Relaxed point defects in TiC4Al4 (P-3m1)

Each is one defect in a periodic cell, named by the atoms that it adds and removes. Nearby atoms may have rearranged, and its site needn't be the most stable one. Unless it was free, the lattice is the bulk crystal's, which may come from another functional.

One Al vacancy (Al35C36Ti9), relaxed in r2SCAN:
80
Lattice="-9.8501 0 0 4.9251 -8.5305 0 14.7752 -8.5305 10.729" pbc="T T T"
Ti 3.145 -5.637 0.003
Ti -4.884 -2.861 0.01
Ti 1.598 -2.91 0.041
Ti -1.644 -2.806 0.001
Ti -9.682 -0.16 0.018
C 1.667 -1.107 1.122
C -0.028 -9.499 1.257
C 3.32 -9.497 1.264
C 1.697 -6.637 1.267
C 3.299 -3.85 1.288
C -3.272 -3.805 1.27
C 0.032 -3.81 1.277
C 5.155 -6.714 1.514
Al 0.073 -7.607 2.131
Al 3.263 -7.642 2.193
Al 1.655 -4.756 2.209
Al -4.91 -4.676 2.22
Al -1.603 -4.678 2.154
Al -6.585 -1.921 2.166
Al -3.284 -1.894 2.161
Al 0.016 -1.922 2.172
C 5.924 -7.162 2.525
C 6.484 -7.516 3.657
C 1.64 -10.419 4.091
C 4.934 -10.407 4.101
C 8.179 -10.389 4.1
C -0.046 -7.578 4.066
C 3.27 -7.58 4.122
C -1.656 -4.747 4.087
C 1.638 -4.739 4.127
C 4.915 -4.714 4.145
Al -0.004 -9.477 4.42
Al 3.279 -9.478 4.442
Al 6.551 -9.422 4.425
Al -1.685 -6.636 4.42
Al 1.615 -6.634 4.445
Al -3.285 -3.778 4.447
Al -0.001 -3.79 4.441
Al 4.861 -6.59 4.539
Al 3.263 -3.768 4.454
Al 6.563 -13.27 6.293
Al 13.13 -13.269 6.285
Al 9.847 -13.226 6.31
Al 4.919 -10.429 6.275
Al 8.21 -10.409 6.279
Al 11.493 -10.416 6.281
Al 3.246 -7.599 6.299
Al 9.827 -7.587 6.279
C 4.92 -12.324 6.625
C 8.194 -12.304 6.644
C 11.5 -12.311 6.621
C 3.287 -9.482 6.621
C 9.852 -9.473 6.605
C 6.558 -9.449 6.579
C 1.615 -6.637 6.617
C 4.895 -6.617 6.628
C 8.18 -6.64 6.6
Al 6.539 -7.562 6.726
Al 16.401 -15.2 8.54
Al 11.539 -12.29 8.539
Al 6.577 -9.564 8.54
Al 9.904 -9.475 8.533
Al 13.167 -9.483 8.549
Al 9.772 -15.173 8.609
Al 13.178 -15.181 8.607
Al 8.236 -12.31 8.569
Al 14.76 -12.33 8.554
C 4.942 -10.451 9.432
C 8.258 -10.429 9.419
C 11.53 -10.425 9.449
C 6.566 -7.611 9.415
C 6.583 -13.3 9.474
C 9.895 -13.285 9.486
C 13.131 -13.307 9.483
C 3.265 -7.588 9.47
C 9.852 -7.591 9.475
Ti 11.436 -14.088 10.629
Ti 14.88 -14.182 10.705
Ti 8.236 -8.789 10.669
Ti 11.584 -8.532 10.669
